Relaxed structures: KTaO3/SrTiO3 on Ba0.5Ca0.5TiO3(001)

Each layer is strained to the substrate's lattice, and an alloy is one ordered cell. In a superlattice, the layers' middles were held while the interfaces relaxed.

A superlattice of the two layers (K11O72Sr13Ta11Ti13), relaxed in r2SCAN:
120
Lattice="5.525 0 0 0 5.525 0 0 0 47.4866" pbc="T T T"
Ti 2.773 2.76 0.067
Ta 0.002 5.523 0.06
K 0 2.761 1.993
O 2.747 2.761 2.014
O 0.016 5.524 2.02
K 2.765 5.523 1.993
O 1.38 1.378 4.028
O 4.146 1.379 4.016
Ta 2.762 2.761 4
O 1.379 4.144 4.028
O 4.145 4.145 4.016
Ta 0.001 5.524 4.052
K 2.763 0 6.034
O 5.522 -0.001 6.035
K 0 2.762 6.034
O 2.766 2.762 6.034
Ta 0 0 8.043
O 1.379 1.383 8.042
O 4.142 1.379 8.044
Ta 2.763 2.763 8.043
O 1.383 4.146 8.042
O 4.146 4.142 8.044
O 0.001 0 10.054
K 2.762 0 10.054
K 0 2.763 10.054
O 2.762 2.763 10.054
Ta 0 0 12.064
O 1.379 1.383 12.065
O 4.142 1.379 12.063
Ta 2.763 2.763 12.064
O 1.383 4.146 12.065
O 4.146 4.142 12.063
K 2.763 0 14.075
O 5.524 0 14.075
K 0 2.762 14.075
O 2.763 2.762 14.075
Ta 0 0 16.084
O 1.387 1.376 16.079
O 4.15 1.387 16.087
Ta 2.762 2.762 16.084
O 1.375 4.138 16.082
O 4.138 4.149 16.084
O 0.007 0 18.092
K -0.001 2.761 18.083
O 2.755 2.763 18.092
K 2.763 5.524 18.077
Ta -0.001 0 20.113
O 4.024 1.261 20.13
O 1.296 1.467 20.119
Ta 2.765 2.763 20.113
O 4.233 4.056 20.096
O 1.504 4.266 20.155
O 5.497 0.001 22.075
O 2.785 2.762 22.074
Sr 2.768 0.001 22.249
K 0 2.764 22.193
Ti 0 0.004 24.1
O 1.418 1.35 24.072
O 4.138 1.37 24.143
Ti 2.75 2.766 24.1
O 1.402 4.159 24.077
O 4.12 4.173 24.138
O 0.071 0.001 26.031
Sr 2.76 0.001 26.034
O 2.691 2.763 26.031
Sr 5.521 2.764 26.007
O 4.148 1.384 27.916
O 4.146 4.144 27.915
Ti 5.518 0.001 27.983
O 1.384 1.381 28.047
Ti 2.764 2.763 27.984
O 1.383 4.144 28.047
Sr 2.759 0 29.927
O 5.414 0 29.928
Sr 0.002 2.763 29.923
O 2.874 2.763 29.928
O 1.38 1.382 31.787
O 1.382 4.145 31.787
Ti 0 0 31.875
Ti 2.763 2.763 31.875
O 4.143 1.38 31.963
O 4.145 4.143 31.963
O 0.124 0 33.827
Sr 2.765 0 33.827
O 2.638 2.763 33.827
Sr 5.523 2.762 33.827
O 4.143 1.38 35.69
O 4.145 4.143 35.69
Ti 0 0 35.778
Ti 2.763 2.763 35.778
O 1.38 1.382 35.866
O 1.382 4.145 35.866
Sr 2.76 0 37.729
O 5.401 0 37.729
Sr 0.002 2.763 37.729
O 2.887 2.762 37.729
O 1.366 1.393 39.599
O 1.393 4.158 39.599
Ti 5.522 0 39.666
Ti 2.766 2.762 39.691
O 4.132 1.365 39.756
O 4.159 4.131 39.757
Sr 0.001 2.761 41.626
O 2.666 2.761 41.625
O 0.097 5.524 41.628
Sr 2.764 5.524 41.626
O 4.167 1.398 43.52
O 4.126 4.164 43.52
O 1.401 1.357 43.632
Ti 2.76 2.759 43.61
O 1.359 4.124 43.631
Ti 0.005 5.522 43.55
O 2.822 2.762 45.525
Sr 5.524 2.759 45.507
Sr 2.766 5.521 45.507
O 5.464 5.524 45.529
O 1.382 1.393 47.396
O 1.391 4.137 47.396
O 4.127 1.383 47.452
O 4.137 4.129 47.452
